Relaxed structures from a DFT study of an adatom of Au on free-standing monolayer antimonene (buckled honeycomb)

They can include metastable forms and reference structures, such as a clean host or a free molecule. Learned potentials proposed many of the starting structures, and made any amorphous part.

A slab (AuSb72, charge +1), relaxed in HSE06:
73
Lattice="24.4802 0 0 -12.2401 21.2005 0 0 0 18" pbc="T T F"
Sb -1.892 3.624 7.426
Sb 18.204 3.626 7.426
Sb 8.158 21.029 7.421
Sb -4.085 7.315 8.03
Sb 6.043 17.611 8.046
Sb -12.033 21.082 8.02
Sb 3.864 21.083 8.02
Sb 2.125 3.502 8.054
Sb 14.188 3.504 8.06
Sb 0.01 7.163 8.056
Sb 16.302 7.164 8.065
Sb 10.271 17.61 8.051
Sb 4.093 7.078 8.186
Sb 8.158 7.053 8.249
Sb 12.221 7.079 8.197
Sb 6.104 10.61 8.241
Sb 10.212 10.61 8.25
Sb 8.158 14.117 8.181
Sb 6.141 3.494 8.334
Sb 10.173 3.495 8.337
Sb 2.011 10.644 8.328
Sb 14.302 10.644 8.344
Sb 4.027 14.136 8.323
Sb 12.286 14.135 8.336
Sb -6.112 10.684 8.428
Sb -2.058 10.684 8.421
Sb -10.126 17.639 8.418
Sb 1.959 17.64 8.41
Sb -8.099 21.151 8.417
Sb -0.069 21.153 8.416
Sb -8.126 14.157 8.564
Sb -0.043 14.158 8.552
Sb -4.084 21.16 8.556
Sb -4.085 14.164 8.662
Sb -6.099 17.654 8.66
Sb -2.07 17.655 8.656
Sb 18.458 1.239 8.954
Sb 22.335 1.239 8.957
Sb 20.396 4.596 8.959
Sb -0.109 4.653 9.415
Sb 16.423 4.651 9.42
Sb 8.156 18.968 9.408
Sb 1.986 1.233 9.785
Sb 14.326 1.232 9.787
Sb 4.023 4.727 9.801
Sb 12.289 4.726 9.808
Sb -2.021 8.177 9.791
Sb 2.022 8.196 9.799
Sb 6.108 8.244 9.837
Sb 10.203 8.243 9.845
Sb 14.291 8.194 9.812
Sb 18.336 8.177 9.797
Sb 8.155 11.791 9.836
Sb 6.154 15.353 9.791
Sb 10.157 15.354 9.798
Sb 4.148 18.863 9.78
Sb 12.165 18.864 9.784
Sb 8.156 4.744 9.925
Sb 4.102 11.767 9.914
Sb 12.209 11.767 9.928
Sb 6.091 1.225 10.065
Sb 10.221 1.225 10.066
Sb -4.082 11.723 10.145
Sb 0.025 11.737 10.062
Sb 16.289 11.737 10.076
Sb 2.089 15.313 10.056
Sb 14.224 15.314 10.069
Sb -8.214 18.877 10.138
Sb 0.048 18.876 10.134
Sb -6.148 15.301 10.276
Sb -2.017 15.3 10.27
Sb -4.083 18.876 10.271
Au 20.393 2.358 10.579

A slab (AuSb72, charge +1), relaxed in HSE06:
73
Lattice="24.4802 0 0 -12.2401 21.2005 0 0 0 18" pbc="T T F"
Sb -12.236 21.198 7.268
Sb -2.071 3.747 8.028
Sb 2.075 3.746 8.039
Sb 7.961 21.121 8.035
Sb -10.031 17.535 8.061
Sb 10.034 17.534 8.053
Sb -7.959 21.122 8.054
Sb 6.16 3.557 8.327
Sb 18.319 3.558 8.305
Sb 12.241 14.092 8.34
Sb 0.001 7.189 8.447
Sb 10.213 3.523 8.493
Sb 14.263 3.523 8.482
Sb -4.079 7.135 8.468
Sb 4.081 7.133 8.482
Sb 8.157 7.089 8.496
Sb 12.238 7.071 8.492
Sb 16.322 7.09 8.481
Sb 10.182 10.598 8.502
Sb 14.297 10.6 8.498
Sb -8.105 14.108 8.499
Sb 8.106 14.106 8.495
Sb -6.018 17.611 8.475
Sb 6.018 17.609 8.461
Sb -4.027 21.169 8.493
Sb 4.024 21.168 8.476
Sb -6.093 10.623 8.611
Sb 6.093 10.62 8.619
Sb -0.002 21.17 8.613
Sb -2.032 10.644 8.693
Sb 2.033 10.643 8.696
Sb -4.044 14.126 8.707
Sb 4.043 14.124 8.703
Sb -2.012 17.644 8.708
Sb 2.009 17.643 8.701
Sb -0.001 14.138 8.786
Sb 1.911 1.107 9.111
Sb 22.567 1.108 9.1
Sb 12.239 18.998 9.119
Sb -0.002 4.654 9.765
Sb -8.213 18.88 9.794
Sb 8.211 18.881 9.778
Sb 6.049 1.183 9.909
Sb 18.431 1.184 9.887
Sb 4.044 4.652 9.899
Sb 20.434 4.652 9.881
Sb 10.236 15.377 9.914
Sb 14.243 15.376 9.918
Sb 16.352 4.696 10.034
Sb 14.307 1.205 10.144
Sb 8.13 4.697 10.052
Sb 12.242 4.718 10.106
Sb 10.205 8.243 10.115
Sb 14.278 8.242 10.108
Sb 18.354 8.212 10.14
Sb 12.241 11.814 10.061
Sb 10.177 1.205 10.155
Sb -2.043 8.197 10.163
Sb 2.04 8.198 10.169
Sb 6.127 8.213 10.154
Sb 8.192 11.79 10.162
Sb 16.289 11.788 10.159
Sb -6.162 15.335 10.19
Sb 6.162 15.338 10.182
Sb -4.119 18.875 10.189
Sb 4.121 18.876 10.174
Sb -4.102 11.764 10.306
Sb 4.101 11.767 10.31
Sb 0.002 18.875 10.311
Sb -0.001 11.757 10.361
Sb -2.058 15.324 10.371
Sb 2.059 15.326 10.367
Au -0.006 0.013 10.732

A slab (AuSb72, net moment 1 μB), relaxed in HSE06:
73
Lattice="24.4802 0 0 -12.2401 21.2005 0 0 0 18" pbc="T T F"
Sb 10.779 17.396 7.355
Sb 8.083 14.085 8.117
Sb 12.384 13.934 8.206
Au 8.505 18.299 8.199
Sb -9.994 17.681 8.318
Sb -0.053 0.119 8.377
Sb 10.246 10.531 8.492
Sb 5.883 17.617 8.454
Sb 6.083 10.562 8.55
Sb -8.053 14.093 8.605
Sb 3.976 14.096 8.625
Sb -8.117 21.19 8.647
Sb 2.023 3.546 8.715
Sb 4.058 7.048 8.741
Sb 8.162 7.025 8.72
Sb 14.335 10.523 8.693
Sb 20.269 0.073 8.827
Sb 6.127 3.521 8.789
Sb 22.377 3.529 8.827
Sb -0.034 7.053 8.833
Sb 1.992 10.566 8.771
Sb -6.029 17.667 8.776
Sb 16.291 0.097 8.903
Sb 10.209 3.517 8.926
Sb 18.303 3.668 8.914
Sb 12.265 7.041 8.853
Sb -4.072 7.079 8.926
Sb 16.309 7.071 8.928
Sb -6.078 10.58 8.854
Sb -2.032 10.606 8.899
Sb -4.029 14.13 8.887
Sb -0.005 14.155 8.909
Sb 1.96 17.71 8.931
Sb -4.059 21.191 8.92
Sb 14.267 3.547 9.006
Sb -2.006 17.675 8.992
Sb -0.024 21.195 9.028
Sb 10.276 15.429 9.376
Sb 12.121 18.703 9.52
Sb 8.198 11.885 9.945
Sb 14.212 15.323 9.914
Sb 6.219 15.233 9.964
Sb 12.228 11.814 10.095
Sb 1.966 1.085 10.16
Sb 4.121 11.756 10.244
Sb -8.2 18.812 10.219
Sb 22.513 1.072 10.284
Sb 6.129 8.283 10.271
Sb 10.16 8.319 10.291
Sb 16.291 11.817 10.319
Sb 6.043 1.168 10.398
Sb -0.001 4.661 10.39
Sb 4.057 4.696 10.358
Sb 8.118 4.741 10.427
Sb 2.051 8.22 10.391
Sb -6.163 15.306 10.367
Sb 2.119 15.295 10.438
Sb 4.212 18.879 10.406
Sb 18.317 1.306 10.495
Sb 20.409 4.718 10.52
Sb -2.01 8.25 10.506
Sb 14.255 8.302 10.463
Sb 18.358 8.266 10.517
Sb -4.08 11.779 10.498
Sb 0.043 11.767 10.472
Sb -4.112 18.835 10.527
Sb 10.154 1.2 10.587
Sb 14.273 1.182 10.604
Sb 12.199 4.752 10.554
Sb 16.297 4.771 10.594
Sb -2.032 15.294 10.56
Sb -0.001 18.845 10.645
Sb 7.462 19.065 10.572

A slab (AuSb72, net moment 1 μB), relaxed in HSE06:
73
Lattice="24.4802 0 0 -12.2401 21.2005 0 0 0 18" pbc="T T F"
Sb 10.702 17.373 7.34
Sb -0.041 0.112 8.227
Sb 12.343 13.951 8.185
Sb 8.04 14.112 8.24
Sb -9.99 17.666 8.178
Au 8.602 18.602 8.215
Sb 4.138 -0.002 8.481
Sb 10.23 10.551 8.492
Sb -8.063 14.076 8.506
Sb 2.03 3.57 8.588
Sb 14.33 10.52 8.641
Sb 6.084 10.592 8.597
Sb -6.026 17.662 8.632
Sb 20.319 0.131 8.717
Sb 6.137 3.542 8.672
Sb 22.398 3.576 8.731
Sb 8.162 7.05 8.677
Sb 4.065 7.076 8.691
Sb 4.025 14.152 8.739
Sb 5.971 17.677 8.731
Sb 10.216 3.525 8.844
Sb 12.263 7.043 8.802
Sb -0.016 7.09 8.776
Sb -6.079 10.563 8.8
Sb 2.014 10.605 8.778
Sb -4.028 14.114 8.796
Sb -4.047 21.193 8.794
Sb 16.27 0.026 8.92
Sb 18.297 3.605 8.921
Sb 16.326 7.046 8.901
Sb 20.397 7.06 8.893
Sb -2.032 10.594 8.863
Sb 0.004 14.138 8.891
Sb -2.02 17.672 8.893
Sb 1.944 17.683 8.918
Sb 14.276 3.546 8.968
Sb -0.012 21.198 8.965
Sb 10.271 15.454 9.42
Sb 12.155 18.712 9.412
Sb 14.229 15.342 9.826
Sb 1.983 1.087 9.999
Sb 8.209 11.872 10.011
Sb 12.241 11.82 10.068
Sb -8.195 18.824 10.059
Sb 22.569 1.107 10.154
Sb 6.246 15.238 10.167
Sb -6.17 15.314 10.245
Sb 6.043 1.169 10.252
Sb 0.03 4.678 10.296
Sb 4.062 4.687 10.254
Sb 8.116 4.735 10.343
Sb 6.13 8.271 10.259
Sb 10.168 8.314 10.261
Sb 4.123 11.77 10.303
Sb 16.293 11.82 10.25
Sb 2.062 8.232 10.357
Sb 14.258 8.295 10.41
Sb -4.089 11.784 10.438
Sb -4.135 18.838 10.402
Sb 10.141 1.199 10.492
Sb 18.343 1.198 10.485
Sb 12.191 4.75 10.496
Sb 20.428 4.688 10.476
Sb -2.012 8.234 10.462
Sb 18.36 8.263 10.487
Sb 0.022 11.759 10.462
Sb -2.057 15.302 10.481
Sb 2.069 15.299 10.478
Sb 4.044 18.847 10.488
Sb 14.258 1.189 10.575
Sb 16.297 4.75 10.582
Sb -0.049 18.844 10.576
Sb 7.563 19.197 10.66

A slab (AuSb72, charge -1), relaxed in r2SCAN+rVV10:
73
Lattice="24.4254 0 0 -12.2127 21.153 0 0 0 18" pbc="T T F"
Sb 10.575 17.397 6.957
Sb 12.261 13.907 7.397
Sb -9.984 17.682 7.395
Sb -8.024 14.032 7.576
Sb 14.294 10.435 7.821
Sb -5.961 17.657 7.817
Sb 4.09 0.03 7.856
Sb 24.256 0.112 7.944
Sb 10.161 10.544 7.859
Sb 7.961 14.193 7.945
Sb -6.025 10.483 7.995
Sb -3.95 14.077 7.992
Sb 1.988 3.54 8.133
Sb 6.11 3.547 8.126
Sb 8.125 7.037 8.127
Sb 6.07 10.61 8.134
Sb 8.2 0.019 8.198
Sb 12.225 6.99 8.202
Sb 4.054 7.061 8.179
Sb -1.976 10.541 8.206
Sb -0.015 7.025 8.272
Sb 16.288 6.955 8.298
Sb 2.05 10.602 8.271
Sb -1.95 17.671 8.294
Sb 10.202 3.511 8.355
Sb 20.367 6.955 8.365
Sb 0.09 14.138 8.362
Sb 22.293 3.449 8.478
Sb 4.089 14.224 8.477
Sb 12.26 0.017 8.654
Sb 14.257 3.476 8.656
Sb 18.241 3.492 8.715
Sb 2.026 17.711 8.712
Sb 14.238 15.283 8.951
Sb 10.364 15.363 8.96
Sb 6.085 17.832 9.045
Au 9.158 18.22 8.995
Sb 12.232 18.598 8.958
Sb 7.953 21.07 9.046
Sb 4.08 21.148 9.059
Sb 12.288 11.788 9.301
Sb -8.135 18.719 9.297
Sb 16.273 11.803 9.36
Sb -6.156 15.261 9.358
Sb 2.016 1.051 9.537
Sb 8.239 11.831 9.538
Sb 6.014 1.138 9.653
Sb 10.163 8.324 9.656
Sb 14.241 8.324 9.722
Sb -4.098 11.767 9.663
Sb -4.159 18.759 9.718
Sb 4.055 4.674 9.75
Sb 8.081 4.735 9.814
Sb 2.051 8.217 9.845
Sb 6.12 8.253 9.751
Sb 18.304 8.288 9.818
Sb -2.096 15.259 9.815
Sb 0.035 4.666 9.887
Sb -2.021 8.24 9.895
Sb -0.005 11.732 9.894
Sb 4.118 11.739 9.886
Sb 10.054 1.199 10.022
Sb 12.13 4.794 10.024
Sb 22.569 1.083 10.066
Sb 6.275 15.168 10.065
Sb 20.369 4.732 10.159
Sb 16.235 4.842 10.198
Sb 2.015 15.248 10.157
Sb -0.147 18.773 10.194
Sb 14.129 1.243 10.436
Sb 18.27 1.369 10.613
Sb 3.878 18.747 10.611
Sb 7.747 19.03 11.043

A slab (AuSb72, charge -1), relaxed in r2SCAN+rVV10:
73
Lattice="24.4254 0 0 -12.2127 21.153 0 0 0 18" pbc="T T F"
Sb 8.149 0.033 7.216
Sb -4.067 14.069 7.169
Sb 0.032 14.082 7.225
Sb 16.26 14.078 7.23
Sb -6.125 17.637 7.152
Sb -2.005 17.639 7.159
Sb 4.032 0.045 7.305
Sb 12.263 0.046 7.33
Sb -2.017 10.514 7.338
Sb 18.305 10.512 7.349
Sb 2.1 17.642 7.322
Sb 14.192 17.638 7.308
Sb 6.098 3.544 7.367
Sb 10.2 3.544 7.384
Sb 8.149 7.059 7.42
Sb 2.045 10.553 7.374
Sb 6.119 10.569 7.411
Sb 10.176 10.568 7.422
Sb 14.246 10.55 7.397
Sb 4.097 14.104 7.367
Sb 8.146 14.115 7.447
Sb 12.195 14.1 7.373
Sb -12.199 21.147 7.427
Sb 1.99 3.537 7.516
Sb 14.302 3.536 7.547
Sb -0.014 7.005 7.532
Sb 4.06 7.043 7.452
Sb 12.234 7.041 7.478
Sb -4.07 7.064 7.47
Sb 6.142 17.664 7.518
Sb 10.147 17.662 7.511
Sb 4.063 21.148 7.454
Sb 16.303 7.004 7.556
Sb 20.356 0.034 7.774
Sb 18.351 3.51 7.796
Sb 22.363 3.511 7.781
Sb -6.091 15.286 8.77
Sb -2.042 15.284 8.771
Sb -8.119 18.792 8.838
Sb -4.068 18.789 8.761
Sb 6.139 1.14 8.901
Sb 10.148 1.139 8.916
Sb -4.065 11.776 8.872
Sb -0.006 11.794 8.919
Sb 16.3 11.798 8.934
Sb 1.998 15.265 8.91
Sb 14.294 15.27 8.91
Sb -0.016 18.789 8.855
Sb 2.053 1.129 9.039
Sb 8.143 4.681 8.998
Sb 6.113 8.228 9.04
Sb 8.143 11.747 9.039
Sb 4.061 11.76 8.99
Sb 12.229 11.762 9.006
Sb 12.261 18.813 9.039
Sb 14.238 1.127 9.07
Sb 4.1 4.682 9.057
Sb 12.189 4.682 9.084
Sb 10.173 8.228 9.054
Sb -2.058 8.259 9.074
Sb 2.041 8.254 9.065
Sb 14.251 8.255 9.093
Sb 18.355 8.259 9.087
Sb 6.085 15.262 9.055
Sb 10.206 15.264 9.055
Sb 4.032 18.808 9.057
Sb 0.054 4.723 9.246
Sb 8.148 18.746 9.236
Sb 16.242 4.723 9.272
Sb 18.276 1.14 9.388
Sb 22.449 1.14 9.372
Sb 20.363 4.754 9.397
Au 20.369 2.337 10.848

A slab (AuSb72, charge -1), relaxed in HSE06:
73
Lattice="24.4802 0 0 -12.2401 21.2005 0 0 0 18" pbc="T T F"
Sb 10.603 17.441 6.969
Sb 12.289 13.941 7.324
Sb -10.005 17.729 7.334
Sb -8.033 14.066 7.507
Sb 14.339 10.453 7.732
Sb 4.089 0.039 7.813
Sb 10.172 10.578 7.793
Sb -5.961 17.697 7.751
Sb 24.305 0.109 7.946
Sb 7.981 14.237 7.934
Sb -6.025 10.505 7.961
Sb -3.947 14.107 7.969
Sb 8.22 0.021 8.144
Sb 1.982 3.553 8.121
Sb 6.114 3.56 8.07
Sb 12.254 7.006 8.126
Sb 8.135 7.06 8.059
Sb 6.074 10.644 8.109
Sb 4.052 7.084 8.157
Sb -1.974 10.566 8.218
Sb 10.225 3.52 8.289
Sb -0.017 7.044 8.29
Sb 16.335 6.965 8.264
Sb 2.052 10.63 8.287
Sb -1.945 17.711 8.28
Sb 20.42 6.971 8.373
Sb 0.093 14.17 8.378
Sb 22.345 3.46 8.494
Sb 4.097 14.258 8.488
Sb 12.292 0.014 8.64
Sb 14.297 3.483 8.633
Sb 18.278 3.504 8.741
Sb 2.024 17.758 8.745
Sb 14.274 15.316 8.864
Sb 10.416 15.369 8.922
Sb 12.299 18.633 8.93
Au 9.18 18.257 9.006
Sb 16.329 -0.002 9.09
Sb 6.062 17.885 9.065
Sb 7.945 21.147 9.067
Sb 12.329 11.807 9.2
Sb -8.14 18.757 9.218
Sb 16.303 11.83 9.278
Sb -6.173 15.302 9.287
Sb 2.024 1.058 9.507
Sb 8.26 11.855 9.49
Sb 6.032 1.146 9.585
Sb 10.188 8.343 9.566
Sb 14.269 8.349 9.635
Sb -4.114 11.799 9.636
Sb 4.071 4.686 9.705
Sb 8.102 4.751 9.732
Sb 6.142 8.271 9.696
Sb -4.174 18.807 9.655
Sb 2.064 8.235 9.839
Sb 18.338 8.314 9.784
Sb -2.108 15.299 9.795
Sb 0.041 4.676 9.885
Sb 12.148 4.814 9.948
Sb -2.027 8.263 9.899
Sb -0.006 11.762 9.9
Sb 4.135 11.765 9.877
Sb 10.07 1.214 9.958
Sb 22.615 1.084 10.062
Sb 6.293 15.21 10.053
Sb 20.416 4.749 10.162
Sb 16.254 4.871 10.177
Sb 2.021 15.283 10.163
Sb -0.166 18.828 10.189
Sb 14.146 1.261 10.419
Sb 18.299 1.387 10.638
Sb 3.872 18.798 10.638
Sb 7.746 19.086 11.031

A slab (AuSb72, charge -1), relaxed in HSE06:
73
Lattice="24.4802 0 0 -12.2401 21.2005 0 0 0 18" pbc="T T F"
Sb -4.084 14.112 7.103
Sb -2.02 17.687 7.127
Sb 8.149 0.032 7.217
Sb 18.344 10.54 7.24
Sb 0.032 14.12 7.16
Sb 16.285 14.13 7.185
Sb -6.155 17.691 7.164
Sb 12.283 0.042 7.288
Sb 10.204 3.548 7.338
Sb -2.02 10.534 7.252
Sb 2.056 10.573 7.33
Sb 14.264 10.585 7.307
Sb 4.111 14.137 7.346
Sb 2.107 17.686 7.293
Sb 4.028 0.044 7.375
Sb 6.099 3.545 7.387
Sb 4.069 7.049 7.448
Sb 16.336 7.019 7.435
Sb -4.073 7.07 7.389
Sb 8.154 7.072 7.393
Sb 12.246 7.058 7.389
Sb 6.131 10.593 7.397
Sb 10.188 10.599 7.385
Sb 12.214 14.147 7.372
Sb 14.215 17.692 7.367
Sb 4.075 21.188 7.43
Sb 14.324 3.534 7.459
Sb -0.009 7.011 7.495
Sb 8.165 14.153 7.455
Sb 6.159 17.704 7.527
Sb -12.222 21.188 7.519
Sb 1.997 3.529 7.557
Sb 10.177 17.707 7.564
Sb 18.397 3.507 7.724
Sb 20.409 0.031 7.789
Sb 22.418 3.506 7.772
Sb -6.104 15.305 8.724
Sb -2.049 15.31 8.701
Sb -4.072 18.827 8.745
Sb -4.081 11.794 8.765
Sb -0.018 11.82 8.834
Sb 16.338 11.81 8.829
Sb -0.019 18.832 8.807
Sb 6.163 1.145 8.922
Sb 10.177 1.146 8.872
Sb 12.262 11.775 8.948
Sb 1.99 15.296 8.855
Sb 14.332 15.285 8.901
Sb -8.132 18.825 8.88
Sb 14.263 1.142 9.006
Sb 8.17 4.696 8.969
Sb 12.222 4.699 8.99
Sb 6.127 8.247 9.014
Sb 10.205 8.243 8.987
Sb -2.074 8.284 8.989
Sb 2.035 8.279 9.023
Sb 14.286 8.27 8.969
Sb 18.385 8.279 8.963
Sb 4.06 11.785 8.952
Sb 8.162 11.767 9.014
Sb 6.089 15.292 9.044
Sb 4.029 18.851 9.032
Sb 2.061 1.141 9.109
Sb 4.109 4.703 9.068
Sb 10.226 15.287 9.067
Sb 12.285 18.843 9.108
Sb 0.04 4.75 9.231
Sb 16.271 4.745 9.153
Sb 18.31 1.165 9.345
Sb 20.389 4.769 9.323
Sb 8.152 18.791 9.252
Sb 22.469 1.166 9.397
Au 20.371 2.387 10.897

A slab (AuSb72, charge -2, net moment 1 μB), relaxed in r2SCAN+rVV10:
73
Lattice="24.4254 0 0 -12.2127 21.153 0 0 0 18" pbc="T T F"
Sb 10.675 17.448 7.397
Sb 5.649 17.479 7.71
Sb 8.129 14.051 7.895
Au 8.213 18.083 8.049
Sb 12.317 13.964 8.172
Sb 0.027 0.108 8.33
Sb 3.952 14.007 8.278
Sb -10.054 17.688 8.346
Sb 6.075 10.521 8.453
Sb 10.215 10.495 8.464
Sb -8.07 14.105 8.542
Sb 1.874 17.68 8.494
Sb 8.092 21.09 8.452
Sb 16.279 0.081 8.581
Sb 22.356 3.549 8.577
Sb 18.253 3.689 8.614
Sb 1.991 10.521 8.6
Sb 14.27 10.515 8.623
Sb 0.003 14.148 8.64
Sb 4.143 0.004 8.74
Sb 2.06 3.54 8.718
Sb -0.01 7.036 8.687
Sb 4.074 7.026 8.745
Sb -4.076 7.067 8.693
Sb -6.095 10.575 8.684
Sb -2.031 10.588 8.667
Sb -4.031 14.138 8.726
Sb 8.148 6.994 8.78
Sb 16.241 7.052 8.799
Sb -6.057 17.67 8.773
Sb 12.209 0.005 8.918
Sb 6.122 3.516 8.905
Sb 14.227 3.527 8.901
Sb 12.223 7.022 8.853
Sb -2.027 17.696 8.874
Sb 8.171 0.003 8.985
Sb 10.176 3.512 8.983
Sb 10.175 15.428 9.337
Sb 6.144 15.335 9.496
Sb 12.021 18.71 9.579
Sb 8.153 11.926 9.819
Sb 14.154 15.303 9.903
Sb 4.405 18.758 9.935
Sb 22.38 1.083 10.035
Sb 12.188 11.812 10.048
Sb 18.398 1.203 10.109
Sb 4.082 11.775 10.062
Sb 2.159 15.334 10.06
Sb 1.95 1.099 10.195
Sb 20.347 4.691 10.249
Sb 0.022 11.764 10.244
Sb 16.259 11.796 10.216
Sb -0.061 4.662 10.263
Sb 2.011 8.241 10.3
Sb 18.33 8.247 10.33
Sb -2.027 8.253 10.294
Sb 6.111 8.321 10.271
Sb 10.151 8.325 10.317
Sb -4.059 11.757 10.295
Sb -6.134 15.261 10.293
Sb -8.218 18.756 10.269
Sb 14.359 1.113 10.424
Sb 4.028 4.717 10.42
Sb 16.323 4.723 10.416
Sb 14.241 8.303 10.407
Sb -1.982 15.266 10.361
Sb 0.093 18.75 10.433
Sb 6.06 1.157 10.514
Sb 8.12 4.742 10.529
Sb 12.228 4.725 10.548
Sb -4.115 18.767 10.536
Sb 7.501 19.157 10.47
Sb 10.216 1.162 10.603

A slab (AuSb72, charge -2, net moment 3 μB), relaxed in r2SCAN+rVV10:
73
Lattice="24.4254 0 0 -12.2127 21.153 0 0 0 18" pbc="T T F"
Sb 10.704 17.473 7.432
Sb 5.596 17.465 7.505
Sb 8.116 14.019 7.776
Au 8.163 18.002 7.824
Sb 3.941 13.939 8.174
Sb 12.35 13.948 8.166
Sb 6.062 10.528 8.355
Sb 10.218 10.502 8.401
Sb -0.008 0.139 8.469
Sb 16.274 0.121 8.528
Sb -10.065 17.693 8.454
Sb 1.947 17.705 8.506
Sb 20.326 0.002 8.566
Sb 18.304 3.627 8.639
Sb 1.977 10.503 8.615
Sb -0.058 14.112 8.621
Sb -2.024 3.554 8.693
Sb 4.048 7.013 8.693
Sb 8.147 6.98 8.654
Sb 14.295 10.515 8.655
Sb -8.065 14.093 8.654
Sb 2.012 3.513 8.783
Sb 6.11 3.494 8.836
Sb 14.192 3.505 8.829
Sb -0.02 7.02 8.782
Sb 12.227 7.01 8.791
Sb -4.068 7.092 8.755
Sb 16.266 7.056 8.752
Sb -6.098 10.617 8.784
Sb -2.056 10.586 8.787
Sb -4.091 14.095 8.825
Sb -2.048 17.653 8.842
Sb -8.112 21.144 8.82
Sb 12.177 0.022 8.862
Sb 10.207 3.484 8.902
Sb -6.078 17.643 8.862
Sb 8.151 0.001 8.974
Sb 6.118 15.337 9.328
Sb 10.167 15.377 9.283
Sb 8.123 11.931 9.73
Sb 11.989 18.689 9.677
Sb 4.357 18.716 9.757
Sb 4.111 11.771 10.012
Sb 12.167 11.797 10.032
Sb 2.148 15.282 9.99
Sb 14.099 15.298 9.975
Sb 22.382 1.132 10.193
Sb 18.322 1.222 10.172
Sb 6.124 8.286 10.169
Sb 10.126 8.307 10.222
Sb 1.935 1.115 10.311
Sb 20.324 4.718 10.315
Sb 2.047 8.229 10.324
Sb 0.051 11.789 10.28
Sb 16.243 11.79 10.32
Sb 7.866 18.966 10.343
Sb 14.322 1.114 10.372
Sb -0.033 4.662 10.388
Sb 4.08 4.732 10.395
Sb 16.323 4.715 10.354
Sb 8.103 4.755 10.426
Sb -2.034 8.234 10.394
Sb 14.249 8.25 10.372
Sb 18.301 8.212 10.372
Sb -4.08 11.754 10.434
Sb -6.15 15.246 10.417
Sb -1.972 15.269 10.388
Sb 0.074 18.737 10.395
Sb -8.223 18.756 10.37
Sb 6.061 1.185 10.512
Sb 12.219 4.708 10.491
Sb -4.062 18.768 10.531
Sb 10.216 1.18 10.568

A slab (AuSb72, charge +1), relaxed in HSE06:
73
Lattice="24.4802 0 0 -12.2401 21.2005 0 0 0 18" pbc="T T F"
Sb 10.747 17.381 7.379
Sb 8.091 14.095 8.114
Sb 12.377 13.932 8.217
Sb -10.005 17.655 8.247
Au 8.503 18.269 8.315
Sb 24.373 0.101 8.375
Sb 10.251 10.559 8.442
Sb 5.871 17.567 8.426
Sb 6.095 10.531 8.493
Sb -8.051 14.092 8.52
Sb -8.154 21.182 8.496
Sb 6.12 3.514 8.624
Sb 8.172 7.019 8.593
Sb 14.34 10.547 8.636
Sb 3.975 14.018 8.602
Sb -5.984 17.642 8.576
Sb 2.003 3.521 8.65
Sb 10.231 3.523 8.719
Sb 4.054 7.022 8.66
Sb 12.272 7.082 8.721
Sb 2.001 10.508 8.717
Sb -4.053 21.195 8.657
Sb 16.307 0.194 8.799
Sb 22.346 3.467 8.831
Sb 14.277 3.594 8.833
Sb 18.339 3.725 8.823
Sb -0.047 7.001 8.794
Sb 16.323 7.109 8.819
Sb -6.064 10.597 8.773
Sb -2.004 10.609 8.822
Sb -3.997 14.122 8.76
Sb 0.031 14.155 8.82
Sb -1.877 17.629 8.793
Sb 0.011 21.184 8.814
Sb 20.175 0.023 8.888
Sb -4.046 7.105 8.865
Sb 2.112 17.635 8.878
Sb 10.269 15.42 9.416
Sb 12.14 18.697 9.527
Sb 8.184 11.869 9.918
Sb 14.243 15.327 9.886
Sb 6.182 15.199 9.964
Sb 1.975 1.063 10.101
Sb 12.233 11.799 10.085
Sb -8.132 18.81 10.073
Sb 6.065 1.139 10.202
Sb 6.146 8.233 10.189
Sb 10.155 8.308 10.194
Sb 4.129 11.675 10.215
Sb -6.123 15.329 10.233
Sb 22.469 1.017 10.326
Sb 10.156 1.18 10.349
Sb 4.08 4.657 10.26
Sb 8.139 4.703 10.259
Sb 2.053 8.161 10.343
Sb 16.314 11.831 10.257
Sb -4.024 18.851 10.275
Sb 14.225 1.239 10.444
Sb -0.003 4.611 10.366
Sb 12.191 4.766 10.383
Sb 14.258 8.301 10.373
Sb 18.364 8.284 10.44
Sb -4.054 11.797 10.412
Sb 0.072 11.769 10.4
Sb -2.006 15.311 10.442
Sb 2.145 15.254 10.422
Sb 4.278 19.083 10.443
Sb 18.252 1.425 10.467
Sb 16.284 4.798 10.47
Sb 20.409 4.761 10.488
Sb -1.99 8.268 10.459
Sb 0.096 18.869 10.487
Sb 7.247 19.015 10.621
